Relaxed structures: P-62m SrP(10-10) on F-43m InP(110)

1 cell of SrP(10-10) on 2 of InP(110), with [0001] along [001]; the film is strained by +3.3% and −2.3% in the plane and −0.4% along its normal. The learned potential PET-MAD placed the film on the substrate, for up to three pairs of terminations. DFT then relaxed up to 6 Å on each side of the interface, with the rest of the substrate held and the rest of the film rigid, and the same atoms of each slab alone.

The interface (22 In, 46 P and 24 Sr atoms), relaxed in r2SCAN+rVV10:
92
Lattice="0 5.886 0 -8.3241 0 0 0 0 64" pbc="T T F"
P -6.245 4.235 7.65
P -2.083 4.235 7.65
In -4.165 5.468 8.311
In -0.003 5.468 8.311
In -6.24 2.93 9.87
In -2.079 2.93 9.87
P -8.322 1.466 9.97
P -4.16 1.466 9.97
P -6.242 4.383 12.004
P -2.08 4.383 12.004
In -8.322 5.865 12.064
In -4.16 5.865 12.064
P -4.162 1.472 14.11
P 0 1.472 14.11
In -6.243 2.943 14.11
In -2.081 2.943 14.11
In -4.162 0 16.191
In 0 0 16.191
P -6.243 4.415 16.191
P -2.081 4.415 16.191
P -4.162 1.472 18.272
P 0 1.472 18.272
In -6.243 2.943 18.272
In -2.081 2.943 18.272
In -4.162 0 20.353
In 0 0 20.353
P -6.243 4.415 20.353
P -2.081 4.415 20.353
P -4.162 1.472 22.434
P 0 1.472 22.434
In -6.243 2.943 22.434
In -2.081 2.943 22.434
In -4.158 0.005 24.512
P -6.236 4.426 24.494
In -0.022 5.841 24.472
P -2.104 4.38 24.574
P -8.281 1.534 26.465
P -4.193 1.405 26.63
In -2.111 2.836 26.648
In -6.181 2.997 26.591
In -0.049 5.868 28.405
P -2.148 4.45 28.709
P -6.328 4.262 28.758
In -4.293 0.152 28.903
Sr -4.042 2.939 30.629
P -1.076 0.876 30.834
P -1.353 4.533 30.857
Sr -6.628 5.78 31.213
Sr -0.034 2.824 33.115
Sr -2.91 5.849 33.118
P -5.398 1.768 33.228
P -5.417 3.995 33.241
Sr -6.718 5.813 35.326
P -1.208 1.087 35.462
P -1.259 4.661 35.458
Sr -3.914 2.875 35.63
Sr -8.076 2.876 37.609
P -5.37 1.089 37.779
P -5.42 4.663 37.784
Sr -2.542 5.814 37.954
P -1.281 1.753 40.097
Sr -4.194 2.893 40.096
P -1.203 4.014 40.096
Sr -7.008 5.845 40.097
Sr -2.542 5.815 42.24
P -5.37 1.087 42.413
P -5.421 4.661 42.409
Sr -8.076 2.875 42.581
Sr -3.914 2.876 44.56
P -1.208 1.089 44.73
P -1.258 4.663 44.734
Sr -6.704 5.814 44.905
P -5.443 1.753 47.048
Sr -0.032 2.893 47.047
P -5.365 4.014 47.047
Sr -2.846 5.845 47.047
Sr -6.704 5.815 49.191
P -1.208 1.087 49.363
P -1.259 4.661 49.36
Sr -3.914 2.875 49.532
Sr -8.076 2.876 51.511
P -5.37 1.089 51.681
P -5.42 4.663 51.685
Sr -2.542 5.814 51.856
Sr -7.043 5.827 53.924
Sr -4.206 2.88 54
P -1.248 1.745 54.103
P -1.249 4.012 54.101
Sr -2.72 5.823 56.143
P -5.417 1.054 56.169
P -5.417 4.716 56.174
Sr -7.687 2.883 56.378

The strained slab of P-62m SrP(10-10) alone (24 P and 24 Sr atoms), relaxed in r2SCAN+rVV10:
48
Lattice="0 5.886 0 -8.3241 0 0 0 0 40.32" pbc="T T F"
Sr -3.521 2.866 7.36
P -1.264 1.041 7.543
P -1.261 4.688 7.554
Sr -6.906 5.808 7.623
P -5.406 1.736 9.629
P -5.407 3.99 9.626
Sr -0.058 2.862 9.72
Sr -2.872 5.81 9.804
Sr -6.707 5.798 11.85
P -1.204 1.069 12.054
P -1.256 4.643 12.051
Sr -3.91 2.857 12.223
Sr -8.072 2.857 14.201
P -5.367 1.071 14.371
P -5.417 4.645 14.376
Sr -2.538 5.796 14.546
P -1.278 1.735 16.689
Sr -4.19 2.875 16.688
P -1.2 3.996 16.688
Sr -7.005 5.827 16.689
Sr -2.538 5.797 18.833
P -5.366 1.069 19.005
P -5.418 4.643 19.001
Sr -8.072 2.857 19.173
Sr -3.91 2.857 21.152
P -1.204 1.071 21.322
P -1.255 4.645 21.327
Sr -6.7 5.796 21.497
P -5.44 1.735 23.64
Sr -0.028 2.875 23.639
P -5.362 3.996 23.639
Sr -2.843 5.827 23.64
Sr -6.7 5.797 25.783
P -1.204 1.069 25.956
P -1.256 4.643 25.952
Sr -3.91 2.857 26.124
Sr -8.072 2.857 28.103
P -5.367 1.071 28.273
P -5.417 4.645 28.277
Sr -2.538 5.796 28.448
Sr -7.04 5.809 30.516
Sr -4.202 2.862 30.592
P -1.245 1.727 30.696
P -1.246 3.994 30.693
Sr -2.716 5.805 32.735
P -5.414 1.036 32.761
P -5.414 4.697 32.766
Sr -7.683 2.864 32.97
